Relaxed structures: GaAs0.5625P0.4375/Al0.5Ga0.5As0.5P0.5 on GaAs0.5625P0.4375(001)

Each layer is strained to the substrate's lattice, and an alloy is one quasirandom cell.

Bulk Al0.5Ga0.5As0.5P0.5, strained in its (001) plane (8 Al, 8 As, 8 Ga and 8 P atoms), relaxed in r2SCAN+rVV10:
32
Lattice="7.8588 0 0 0 7.8588 0 0 0 11.0918" pbc="T T T"
Al 7.856 0.054 0.641
Ga 3.933 0.001 0.695
Ga 3.982 3.926 0.742
Ga 7.811 3.879 0.688
As 1.946 0.016 2.102
As 5.912 0.011 2.103
As 1.95 3.915 2.102
P 5.913 3.915 2.101
Ga 5.894 2.014 3.507
Al 5.942 5.842 3.471
Al 1.914 5.892 3.513
Al 1.964 1.968 3.558
P 3.947 1.98 4.875
P 7.841 1.977 4.876
As 3.943 5.882 4.875
P 7.842 5.88 4.883
Al 7.808 0.005 6.2
Al 3.982 0.051 6.244
Al 7.854 3.922 6.239
Ga 3.936 3.881 6.283
As 1.953 0.015 7.601
P 5.909 0.016 7.608
P 1.952 3.911 7.597
P 5.906 3.917 7.603
Ga 5.894 5.89 8.927
Ga 1.919 2.015 9.011
Ga 5.938 1.973 8.966
Al 1.963 5.84 8.96
As 3.943 1.98 10.378
P 7.843 1.982 10.369
As 3.94 5.876 10.377
As 7.847 5.88 10.376

A superlattice of the two layers (12 Al, 27 As, 36 Ga and 21 P atoms), relaxed in r2SCAN:
96
Lattice="7.8588 0 0 0 7.8588 0 0 0 33.2884" pbc="T T T"
Ga 0.001 3.941 0.646
Ga 3.98 0.036 0.685
Ga 3.929 3.892 0.657
Ga 7.809 7.849 0.678
As 1.967 0 2.069
As 1.966 3.931 2.084
As 5.894 3.932 2.066
P 5.893 7.856 2.066
Ga 5.9 1.921 3.429
Ga 1.956 1.961 3.496
Ga 2.008 5.899 3.516
Ga 5.855 5.937 3.453
As 3.952 1.958 4.877
As 7.833 1.957 4.895
P 3.955 5.903 4.859
As 7.838 5.902 4.875
Ga 3.981 3.984 6.247
Ga 7.803 3.936 6.304
Ga 3.975 7.806 6.255
Ga 7.809 7.852 6.314
As 1.979 3.946 7.658
P 5.874 3.946 7.66
As 1.98 7.843 7.655
P 5.874 7.842 7.658
Ga 5.844 1.963 8.971
Ga 5.887 5.896 9.019
Ga 2.017 1.957 9.057
Ga 1.964 5.903 9.103
P 3.955 1.954 10.393
As 7.835 1.956 10.395
P 3.95 5.902 10.39
P 7.832 5.905 10.392
Ga 3.945 3.932 11.698
Ga 3.977 7.853 11.743
Ga 7.844 3.983 11.751
Ga 7.806 7.807 11.795
As 1.984 3.95 13.134
As 5.874 3.945 13.159
As 1.981 7.838 13.155
P 5.873 7.836 13.157
Ga 5.883 1.917 14.5
Ga 1.972 1.975 14.538
Ga 2.024 5.883 14.61
Ga 5.836 5.934 14.568
As 7.845 1.961 15.933
As 3.941 1.965 15.959
P 3.945 5.893 15.985
As 7.845 5.895 15.959
Ga 3.93 7.822 17.349
Al 0.002 0.009 17.366
Ga 7.81 3.916 17.375
Ga 3.978 3.964 17.369
As 1.965 0.003 18.787
As 1.964 3.928 18.761
P 5.895 3.93 18.76
As 5.895 7.857 18.783
Al 1.971 1.974 20.212
Ga 5.883 2.018 20.161
Al 5.933 5.839 20.15
Al 1.924 5.887 20.193
P 3.945 1.982 21.537
P 7.841 1.981 21.521
P 7.843 5.877 21.545
As 3.944 5.88 21.554
Al 7.81 0.009 22.85
Al 3.982 0.055 22.905
Ga 3.936 3.878 22.947
Al 7.855 3.919 22.893
As 1.951 0.016 24.255
P 5.912 0.018 24.259
P 1.951 3.911 24.251
P 5.91 3.916 24.255
Ga 5.94 1.974 25.614
Al 1.964 5.84 25.61
Ga 5.897 5.889 25.575
Ga 1.92 2.017 25.66
As 3.945 1.982 27.024
P 7.844 1.985 27.014
As 3.942 5.874 27.025
As 7.849 5.877 27.023
Ga 3.937 0.003 28.426
Al 7.856 0.055 28.366
Ga 7.812 3.877 28.428
Ga 3.985 3.924 28.485
As 1.943 0.022 29.82
As 5.919 0.017 29.826
As 1.949 3.911 29.845
P 5.918 3.909 29.847
Al 1.908 5.906 31.226
Al 5.95 5.855 31.188
Al 1.958 1.956 31.292
Ga 5.905 2.001 31.252
P 3.944 1.961 32.594
P 7.848 1.962 32.619
As 3.94 5.898 32.566
P 7.846 5.899 32.597
